Relaxed structures: amorphous La0.6Al0.4O1.09N0.27 on 4H-SiC

The learned potential PET-MAD made the insulator by melting and quenching. DFT then relaxed each cell, the stacks only partly.

A periodic stack with two interfaces, and hydrogen caps where the channel is cut (Al17C120H24La25N14O54Si120), relaxed in r2SCAN:
374
Lattice="9.2284 5.328 0 -9.2284 5.328 0 0 0 46.6891" pbc="T T T"
Si 1.566 2.672 0.03
Si 6.133 5.329 0.042
Si 1.512 7.958 0.048
Si -3.08 5.298 0.118
Si 0.031 5.339 0.057
Si -4.598 7.968 0.087
C -3.079 1.788 0.59
C 0.013 1.752 0.568
C -4.638 4.414 0.621
C 1.549 4.436 0.648
C -6.152 7.056 0.618
C -3.068 7.083 0.638
C -0.021 7.103 0.632
C 3.076 7.083 0.616
C -1.565 9.736 0.628
C 1.517 9.757 0.596
C -1.516 4.427 0.659
C 4.612 4.429 0.655
Si -3.077 1.782 2.497
Si 0.001 1.771 2.493
Si -7.694 4.443 2.505
Si -4.624 4.434 2.516
Si -1.531 4.434 2.528
Si 1.541 4.441 2.525
Si 4.614 4.441 2.527
Si -6.153 7.086 2.515
Si -3.067 7.106 2.521
Si -0.01 7.107 2.514
Si 3.079 7.095 2.508
Si -1.542 9.755 2.508
C -1.538 0.888 3.142
C 1.538 0.888 3.142
C -6.152 3.552 3.142
C -3.076 3.552 3.142
C 0 3.552 3.142
C 3.076 3.552 3.142
C 6.152 3.552 3.142
C -4.614 6.216 3.142
C -1.538 6.216 3.142
C 1.538 6.216 3.142
C 4.614 6.216 3.142
C 0 8.88 3.142
Si -1.538 0.888 5.036
Si 1.538 0.888 5.036
Si -6.152 3.552 5.036
Si -3.076 3.552 5.036
Si 0 3.552 5.036
Si 3.076 3.552 5.036
Si 6.152 3.552 5.036
Si -4.614 6.216 5.036
Si -1.538 6.216 5.036
Si 1.538 6.216 5.036
Si 4.614 6.216 5.036
Si 0 8.88 5.036
C -3.076 1.776 5.666
C 0 1.776 5.666
C 3.076 1.776 5.666
C -7.69 4.44 5.666
C -4.614 4.44 5.666
C -1.538 4.44 5.666
C 1.538 4.44 5.666
C 4.614 4.44 5.666
C 7.69 4.44 5.666
C -3.076 7.104 5.666
C 0 7.104 5.666
C 3.076 7.104 5.666
Si -3.076 1.776 7.554
Si 0 1.776 7.554
Si 3.076 1.776 7.554
Si -7.69 4.44 7.554
Si -4.614 4.44 7.554
Si -1.538 4.44 7.554
Si 1.538 4.44 7.554
Si 4.614 4.44 7.554
Si 7.69 4.44 7.554
Si -3.076 7.104 7.554
Si 0 7.104 7.554
Si 3.076 7.104 7.554
C 0 0 8.178
C -4.614 2.664 8.178
C -1.538 2.664 8.178
C 1.538 2.664 8.178
C 4.614 2.664 8.178
C -6.152 5.328 8.178
C -3.076 5.328 8.178
C 0 5.328 8.178
C 3.076 5.328 8.178
C 6.152 5.328 8.178
C -1.538 7.992 8.178
C 1.538 7.992 8.178
Si 0 0 10.071
Si -4.614 2.664 10.071
Si -1.538 2.664 10.071
Si 1.538 2.664 10.071
Si 4.614 2.664 10.071
Si -6.152 5.328 10.071
Si -3.076 5.328 10.071
Si 0 5.328 10.071
Si 3.076 5.328 10.071
Si 6.152 5.328 10.071
Si -1.538 7.992 10.071
Si 1.538 7.992 10.071
C -3.076 1.776 10.702
C 0 1.776 10.702
C 3.076 1.776 10.702
C -7.69 4.44 10.702
C -4.614 4.44 10.702
C -1.538 4.44 10.702
C 1.538 4.44 10.702
C 4.614 4.44 10.702
C 7.69 4.44 10.702
C -3.076 7.104 10.702
C 0 7.104 10.702
C 3.076 7.104 10.702
H -3.076 1.776 11.772
H 0 1.776 11.772
H 3.076 1.776 11.772
H -7.69 4.44 11.772
H -4.614 4.44 11.772
H -1.538 4.44 11.772
H 1.538 4.44 11.772
H 4.614 4.44 11.772
H 7.69 4.44 11.772
H -3.076 7.104 11.772
H 0 7.104 11.772
H 3.076 7.104 11.772
H -3.076 1.776 15.632
H 0 1.776 15.632
H 3.076 1.776 15.632
H -7.69 4.44 15.632
H -4.614 4.44 15.632
H -1.538 4.44 15.632
H 1.538 4.44 15.632
H 4.614 4.44 15.632
H 7.69 4.44 15.632
H -3.076 7.104 15.632
H 0 7.104 15.632
H 3.076 7.104 15.632
C -3.076 1.776 16.702
C 0 1.776 16.702
C 3.076 1.776 16.702
C -7.69 4.44 16.702
C -4.614 4.44 16.702
C -1.538 4.44 16.702
C 1.538 4.44 16.702
C 4.614 4.44 16.702
C 7.69 4.44 16.702
C -3.076 7.104 16.702
C 0 7.104 16.702
C 3.076 7.104 16.702
Si 0 0 17.333
Si -4.614 2.664 17.333
Si -1.538 2.664 17.333
Si 1.538 2.664 17.333
Si 4.614 2.664 17.333
Si -6.152 5.328 17.333
Si -3.076 5.328 17.333
Si 0 5.328 17.333
Si 3.076 5.328 17.333
Si 6.152 5.328 17.333
Si -1.538 7.992 17.333
Si 1.538 7.992 17.333
C 0 0 19.227
C -4.614 2.664 19.227
C -1.538 2.664 19.227
C 1.538 2.664 19.227
C 4.614 2.664 19.227
C -6.152 5.328 19.227
C -3.076 5.328 19.227
C 0 5.328 19.227
C 3.076 5.328 19.227
C 6.152 5.328 19.227
C -1.538 7.992 19.227
C 1.538 7.992 19.227
Si -3.076 1.776 19.85
Si 0 1.776 19.85
Si 3.076 1.776 19.85
Si -7.69 4.44 19.85
Si -4.614 4.44 19.85
Si -1.538 4.44 19.85
Si 1.538 4.44 19.85
Si 4.614 4.44 19.85
Si 7.69 4.44 19.85
Si -3.076 7.104 19.85
Si 0 7.104 19.85
Si 3.076 7.104 19.85
C -3.076 1.776 21.738
C 0 1.776 21.738
C 3.076 1.776 21.738
C -7.69 4.44 21.738
C -4.614 4.44 21.738
C -1.538 4.44 21.738
C 1.538 4.44 21.738
C 4.614 4.44 21.738
C 7.69 4.44 21.738
C -3.076 7.104 21.738
C 0 7.104 21.738
C 3.076 7.104 21.738
Si -1.538 0.888 22.369
Si 1.538 0.888 22.369
Si -6.152 3.552 22.369
Si -3.076 3.552 22.369
Si 0 3.552 22.369
Si 3.076 3.552 22.369
Si 6.152 3.552 22.369
Si -4.614 6.216 22.369
Si -1.538 6.216 22.369
Si 1.538 6.216 22.369
Si 4.614 6.216 22.369
Si 0 8.88 22.369
C -1.538 0.888 24.262
C 1.538 0.888 24.262
C -6.152 3.552 24.262
C -3.076 3.552 24.262
C 0 3.552 24.262
C 3.076 3.552 24.262
C 6.152 3.552 24.262
C -4.614 6.216 24.262
C -1.538 6.216 24.262
C 1.538 6.216 24.262
C 4.614 6.216 24.262
C 0 8.88 24.262
Si -7.681 4.436 24.82
Si -3.076 1.784 24.905
Si 0.001 1.794 24.855
Si -4.611 4.45 24.891
Si -1.541 4.429 24.942
Si 1.542 4.445 24.91
Si 4.6 4.442 24.913
Si 7.679 4.434 24.865
Si -6.134 7.11 24.895
Si -3.066 7.1 24.944
Si -0.009 7.096 24.901
Si 3.077 7.1 24.879
C -7.688 4.445 26.712
C 3.077 7.136 26.734
C -3.066 1.79 26.78
C 0.023 1.807 26.777
C -1.532 4.413 26.838
C 4.584 4.445 26.787
C -4.621 4.47 26.763
C 1.532 4.457 26.793
C 7.675 4.453 26.837
C -6.114 7.116 26.768
C -0.011 7.117 26.785
C -3.049 7.112 26.87
Si 0.012 0.026 26.969
Si -4.593 2.699 27.33
Si 1.526 8.001 27.316
Si 1.597 2.688 27.362
Si -6.156 5.347 27.381
Si 6.074 5.362 27.407
Si 4.637 2.689 27.491
Si -3.069 5.295 27.471
Si -0.008 5.339 27.451
Si 3.05 5.373 27.476
Si -1.507 7.988 27.534
Si -1.537 2.624 27.596
O 1.685 2.622 28.993
O -4.66 2.734 28.965
O -6.394 5.336 28.986
O 6.038 5.296 29.023
O 1.61 8.117 28.957
O 4.657 2.732 29.126
O -3.136 5.164 29.083
O 0 5.453 29.064
N 3.011 5.61 29.152
O -1.377 8.13 29.186
N -1.424 2.367 29.266
Al 3.1 7.366 29.581
Al 2.194 1.27 29.982
La 8.082 5.227 30.143
La 0.128 3.674 30.638
La 4.382 4.637 30.68
La -3.409 6.52 30.802
La 0.314 7.176 30.817
O 0.773 1.021 30.996
La -3.207 2.724 31.035
O -5.798 6.648 31.212
O 3.107 7.668 31.292
O -1.256 5.873 31.61
O 6.599 5.748 31.734
O 2.28 3.883 31.758
O -0.033 9.103 32.259
La -6.188 4.461 32.383
N -3.918 4.64 32.431
Al 3.085 2.522 32.453
N -1.296 3.03 32.534
O 4.739 3.066 32.791
La -0.407 1.091 33.31
O 2.17 1.525 33.539
La -1.844 4.91 33.714
Al 0.205 8.537 33.918
O 0.003 6.8 34.114
O 2.047 8.701 34.287
O 4.098 6.014 34.693
La 5.108 3.99 34.862
Al 1.968 2.093 35.171
N -0.167 9.823 35.216
O 0.266 2.35 35.311
La 1.854 6.183 35.357
O 2.876 3.524 35.648
Al 1.603 9.656 35.754
O -6.716 5.878 35.949
La 5.328 7.557 35.869
O -2.226 4.075 36.123
O -3.897 7.217 36.309
N 6.519 5.696 36.586
Al 8.135 4.802 36.798
Al -5.237 6.152 36.908
O 1.925 8.357 36.922
O 1.012 5.448 37.394
La -0.4 2.781 37.478
N -4.751 4.482 37.52
O -1.367 8.506 37.559
Al -2.92 4.665 37.651
Al -2.954 7.769 37.738
N 4.179 6.751 37.991
Al 3.326 8.429 38.035
O -0.267 0.446 38.064
La 2.878 4.14 38.152
Al 5.673 5.635 38.27
O -5.808 7.117 38.256
O 5.359 3.804 38.506
O -2.502 6.214 38.491
O -2.176 3.516 38.785
La 0.296 7.272 38.842
O 1.118 3.053 39.315
N 2.583 8.71 39.69
La -5.759 5.79 40.029
O 6.169 5.856 39.99
La -0.66 0.422 40.415
O 3.327 4.852 40.411
La -2.12 4.851 40.725
O 0.14 5.779 40.749
La 4.048 7.186 40.715
O -0.074 8.672 40.918
La 5.279 3.756 41.142
O -3.749 6.671 41.217
La 1.367 3.865 41.337
Al 1.632 9.097 41.253
N -7.594 5.612 41.481
O -3.738 3.444 41.802
O -0.61 2.272 42.01
N 3.432 2.967 42.641
N 2.402 8.08 42.566
O 7.138 4.891 42.653
O -1.638 5.358 42.959
La 0.08 7.133 43.203
La -2.806 1.908 43.326
La 0.944 1.222 43.496
La -4.193 6.31 43.469
Al 2.936 8.592 44.215
Al 3.254 3.566 44.328
Al 7.442 4.386 44.32
Al -1.466 4.587 44.499
N -1.586 7.999 44.823
N -1.437 2.815 44.906
O -6.186 5.07 44.913
O 3.136 5.16 45.04
O 8.976 5.193 45.012
O 4.462 8.013 44.98
O 4.563 2.649 45.135
O 1.791 2.769 45.077
O -0.014 5.381 45.094
O 6.186 5.362 45.089
O 1.549 7.959 45.107
O -3.001 5.218 45.173
Si -1.517 2.664 46.611
Si -6.167 5.273 46.628
Si -1.555 7.956 46.551
Si 4.599 7.974 46.648
Si 3.086 5.309 46.67
Si -0.052 10.61 46.683

A periodic stack with two interfaces, and hydrogen caps where the channel is cut (Al17C120H24La25N14O54Si120), relaxed in r2SCAN:
374
Lattice="9.2284 5.328 0 -9.2284 5.328 0 0 0 46.8847" pbc="T T T"
Si -1.563 2.63 0.012
Si -6.162 5.325 0.047
Si -4.623 7.929 0.017
Si -1.552 7.911 0.036
Si -3.109 5.277 0.072
Si 0.016 5.291 0.068
Si 4.592 7.961 0.093
Si 0.022 10.641 0.084
C -0.006 1.77 0.629
C 3.046 1.768 0.605
C -1.539 4.408 0.641
C 1.537 4.411 0.618
C 4.615 4.407 0.595
C 0.019 7.085 0.612
C 3.053 7.072 0.629
C 6.141 7.052 0.59
C -1.538 9.721 0.562
C -4.635 4.416 0.68
C -3.089 7.064 0.664
C 1.54 9.753 0.666
Si 0.005 1.781 2.512
Si 3.064 1.779 2.502
Si -4.618 4.439 2.542
Si -1.536 4.43 2.526
Si 1.542 4.43 2.503
Si 4.616 4.439 2.485
Si -3.08 7.1 2.532
Si 0.01 7.103 2.514
Si 3.067 7.094 2.509
Si 6.151 7.086 2.499
Si -1.546 9.759 2.493
Si 1.541 9.763 2.532
C -1.538 0.888 3.142
C 1.538 0.888 3.142
C -6.152 3.552 3.142
C -3.076 3.552 3.142
C 0 3.552 3.142
C 3.076 3.552 3.142
C 6.152 3.552 3.142
C -4.614 6.216 3.142
C -1.538 6.216 3.142
C 1.538 6.216 3.142
C 4.614 6.216 3.142
C 0 8.88 3.142
Si -1.538 0.888 5.036
Si 1.538 0.888 5.036
Si -6.152 3.552 5.036
Si -3.076 3.552 5.036
Si 0 3.552 5.036
Si 3.076 3.552 5.036
Si 6.152 3.552 5.036
Si -4.614 6.216 5.036
Si -1.538 6.216 5.036
Si 1.538 6.216 5.036
Si 4.614 6.216 5.036
Si 0 8.88 5.036
C -3.076 1.776 5.666
C 0 1.776 5.666
C 3.076 1.776 5.666
C -7.69 4.44 5.666
C -4.614 4.44 5.666
C -1.538 4.44 5.666
C 1.538 4.44 5.666
C 4.614 4.44 5.666
C 7.69 4.44 5.666
C -3.076 7.104 5.666
C 0 7.104 5.666
C 3.076 7.104 5.666
Si -3.076 1.776 7.554
Si 0 1.776 7.554
Si 3.076 1.776 7.554
Si -7.69 4.44 7.554
Si -4.614 4.44 7.554
Si -1.538 4.44 7.554
Si 1.538 4.44 7.554
Si 4.614 4.44 7.554
Si 7.69 4.44 7.554
Si -3.076 7.104 7.554
Si 0 7.104 7.554
Si 3.076 7.104 7.554
C 0 0 8.178
C -4.614 2.664 8.178
C -1.538 2.664 8.178
C 1.538 2.664 8.178
C 4.614 2.664 8.178
C -6.152 5.328 8.178
C -3.076 5.328 8.178
C 0 5.328 8.178
C 3.076 5.328 8.178
C 6.152 5.328 8.178
C -1.538 7.992 8.178
C 1.538 7.992 8.178
Si 0 0 10.071
Si -4.614 2.664 10.071
Si -1.538 2.664 10.071
Si 1.538 2.664 10.071
Si 4.614 2.664 10.071
Si -6.152 5.328 10.071
Si -3.076 5.328 10.071
Si 0 5.328 10.071
Si 3.076 5.328 10.071
Si 6.152 5.328 10.071
Si -1.538 7.992 10.071
Si 1.538 7.992 10.071
C -3.076 1.776 10.702
C 0 1.776 10.702
C 3.076 1.776 10.702
C -7.69 4.44 10.702
C -4.614 4.44 10.702
C -1.538 4.44 10.702
C 1.538 4.44 10.702
C 4.614 4.44 10.702
C 7.69 4.44 10.702
C -3.076 7.104 10.702
C 0 7.104 10.702
C 3.076 7.104 10.702
H -3.076 1.776 11.772
H 0 1.776 11.772
H 3.076 1.776 11.772
H -7.69 4.44 11.772
H -4.614 4.44 11.772
H -1.538 4.44 11.772
H 1.538 4.44 11.772
H 4.614 4.44 11.772
H 7.69 4.44 11.772
H -3.076 7.104 11.772
H 0 7.104 11.772
H 3.076 7.104 11.772
H -3.076 1.776 15.632
H 0 1.776 15.632
H 3.076 1.776 15.632
H -7.69 4.44 15.632
H -4.614 4.44 15.632
H -1.538 4.44 15.632
H 1.538 4.44 15.632
H 4.614 4.44 15.632
H 7.69 4.44 15.632
H -3.076 7.104 15.632
H 0 7.104 15.632
H 3.076 7.104 15.632
C -3.076 1.776 16.702
C 0 1.776 16.702
C 3.076 1.776 16.702
C -7.69 4.44 16.702
C -4.614 4.44 16.702
C -1.538 4.44 16.702
C 1.538 4.44 16.702
C 4.614 4.44 16.702
C 7.69 4.44 16.702
C -3.076 7.104 16.702
C 0 7.104 16.702
C 3.076 7.104 16.702
Si 0 0 17.333
Si -4.614 2.664 17.333
Si -1.538 2.664 17.333
Si 1.538 2.664 17.333
Si 4.614 2.664 17.333
Si -6.152 5.328 17.333
Si -3.076 5.328 17.333
Si 0 5.328 17.333
Si 3.076 5.328 17.333
Si 6.152 5.328 17.333
Si -1.538 7.992 17.333
Si 1.538 7.992 17.333
C 0 0 19.227
C -4.614 2.664 19.227
C -1.538 2.664 19.227
C 1.538 2.664 19.227
C 4.614 2.664 19.227
C -6.152 5.328 19.227
C -3.076 5.328 19.227
C 0 5.328 19.227
C 3.076 5.328 19.227
C 6.152 5.328 19.227
C -1.538 7.992 19.227
C 1.538 7.992 19.227
Si -3.076 1.776 19.85
Si 0 1.776 19.85
Si 3.076 1.776 19.85
Si -7.69 4.44 19.85
Si -4.614 4.44 19.85
Si -1.538 4.44 19.85
Si 1.538 4.44 19.85
Si 4.614 4.44 19.85
Si 7.69 4.44 19.85
Si -3.076 7.104 19.85
Si 0 7.104 19.85
Si 3.076 7.104 19.85
C -3.076 1.776 21.738
C 0 1.776 21.738
C 3.076 1.776 21.738
C -7.69 4.44 21.738
C -4.614 4.44 21.738
C -1.538 4.44 21.738
C 1.538 4.44 21.738
C 4.614 4.44 21.738
C 7.69 4.44 21.738
C -3.076 7.104 21.738
C 0 7.104 21.738
C 3.076 7.104 21.738
Si -1.538 0.888 22.369
Si 1.538 0.888 22.369
Si -6.152 3.552 22.369
Si -3.076 3.552 22.369
Si 0 3.552 22.369
Si 3.076 3.552 22.369
Si 6.152 3.552 22.369
Si -4.614 6.216 22.369
Si -1.538 6.216 22.369
Si 1.538 6.216 22.369
Si 4.614 6.216 22.369
Si 0 8.88 22.369
C -1.538 0.888 24.262
C 1.538 0.888 24.262
C -6.152 3.552 24.262
C -3.076 3.552 24.262
C 0 3.552 24.262
C 3.076 3.552 24.262
C 6.152 3.552 24.262
C -4.614 6.216 24.262
C -1.538 6.216 24.262
C 1.538 6.216 24.262
C 4.614 6.216 24.262
C 0 8.88 24.262
Si -1.524 4.442 24.806
Si -3.067 7.121 24.84
Si -0.006 1.778 24.893
Si 3.07 1.787 24.917
Si -7.683 4.442 24.911
Si -4.626 4.44 24.86
Si 1.551 4.447 24.909
Si 4.607 4.444 24.916
Si 0.014 7.118 24.932
Si 3.069 7.099 24.937
Si 6.142 7.09 24.878
Si -1.535 9.765 24.891
C -1.515 4.471 26.673
C 6.122 7.102 26.748
C -0.039 1.809 26.788
C 3.078 1.82 26.806
C 7.694 4.446 26.773
C -7.66 4.468 26.78
C -4.613 4.471 26.817
C 1.553 4.46 26.792
C 4.622 4.455 26.801
C -3.043 7.145 26.753
C 0.024 7.137 26.845
C 3.063 7.118 26.84
Si -3.045 5.364 26.936
Si -1.621 2.724 27.316
Si -9.215 5.33 27.333
Si 1.515 2.697 27.416
Si 0.017 5.339 27.39
Si 6.163 5.337 27.396
Si 4.602 7.986 27.416
Si 4.639 2.68 27.458
Si 3.087 5.332 27.511
Si -6.17 5.407 27.512
Si -1.501 8.02 27.463
Si 1.568 8.054 27.59
O -1.855 2.958 28.899
O -4.587 2.751 29.04
O -0.115 5.211 28.978
O -9.148 5.302 28.969
O 1.401 2.663 29.056
O 3.151 5.302 29.145
O 6.233 5.28 29.067
N -4.332 7.934 29.124
O -1.598 8.089 29.124
N -6.141 5.456 29.217
N 1.536 8.213 29.299
Al 6.216 3.629 29.89
Al -7.682 4.656 29.862
La -3.916 4.848 30.078
La -0.475 1.878 30.194
La 0.189 6.729 30.523
La 3.204 2.381 30.581
La 4.585 6.418 30.628
O -1.89 5.47 31.296
O -8.14 5.517 31.388
O -3.073 2.895 31.631
N 5.853 4.008 31.682
O -4.69 6.109 31.876
Al -1.81 3.97 32.204
O -0.289 3.073 32.252
O 1.03 5.574 32.433
O 3.88 6.591 32.934
O 2.576 3.195 32.997
La -2.445 7.038 33.016
O -0.407 8.312 32.964
Al 1.003 3.97 33.12
La 8.501 5.284 33.203
La 4.712 4.518 33.69
O -2.241 4.507 33.811
La -6.144 6.216 33.798
La 1.646 7.367 33.888
La -3.994 2.75 34.252
O -6.077 3.927 34.295
O 6.551 5.845 34.46
O -4.118 7.62 34.465
O 0.804 0.721 34.602
O 0.437 4.117 34.796
Al -1.189 4.636 35.247
O -1.455 6.381 35.535
N 1.322 7.441 36.158
O 4.674 7.247 36.263
O -2.08 3.574 36.358
La -7.652 4.618 36.399
N -6.087 6.501 36.547
La 1.544 2.88 36.678
La -3.767 6.907 36.723
Al -0.233 6.791 36.827
La 6.75 6.513 37.252
O -0.223 5.097 37.495
O 8.689 5.274 37.505
O 2.75 4.617 37.759
La 3.13 7.179 37.847
Al -1.791 4.347 37.967
O -0.982 7.873 38.029
O -3.079 5.424 38.472
O -4.241 8.152 38.583
Al -0.103 9.32 38.684
N 1.755 9.311 38.773
O 1.251 2.173 38.943
Al 4.128 4.328 38.902
N 5.157 5.837 38.917
O -1.508 3.023 39.075
La -6.08 6.186 39.416
La 0.87 4.405 39.676
O -4.896 3.065 39.923
La -2.308 7.572 40.065
O -0.938 9.656 40.23
O 3.156 4.093 40.355
N -0.869 5.73 40.439
Al 5.041 6.834 40.445
La -0.419 1.185 40.67
La -2.997 4.378 40.933
O -4.258 6.347 41.102
La 2.314 8.629 41.322
O -2.733 1.961 41.367
O -7.28 5.853 41.417
O 3.952 6.349 41.778
Al 3.139 4.783 41.974
Al -0.136 6.027 42.12
O 0.184 7.779 42.385
N 1.323 4.881 42.495
O 4.182 3.708 42.908
N -5.413 3.977 42.902
O -0.715 1.053 43.03
O -1.666 5.7 42.97
La -5.572 6.458 43.147
La 5.826 7.106 43.651
La -0.828 9.308 43.745
Al 1.466 4.509 44.342
Al -0.096 1.723 44.537
Al -6.045 3.623 44.561
Al 4.502 4.184 44.57
Al -1.616 5.931 44.644
N 1.339 2.733 45.007
N 6.086 5.108 44.981
N 3.026 5.147 45.115
O -1.554 2.51 45.233
O 1.663 8.213 45.206
O 0.078 0.107 45.32
O -6.13 5.242 45.294
O -3.035 5.258 45.336
O -0.025 5.296 45.254
O -1.526 7.636 45.258
O -4.619 7.883 45.264
O 4.493 8.043 45.344
Si 6.142 5.257 46.727
Si 1.518 2.661 46.757
Si 3.064 5.297 46.809
Si 1.556 8.003 46.848
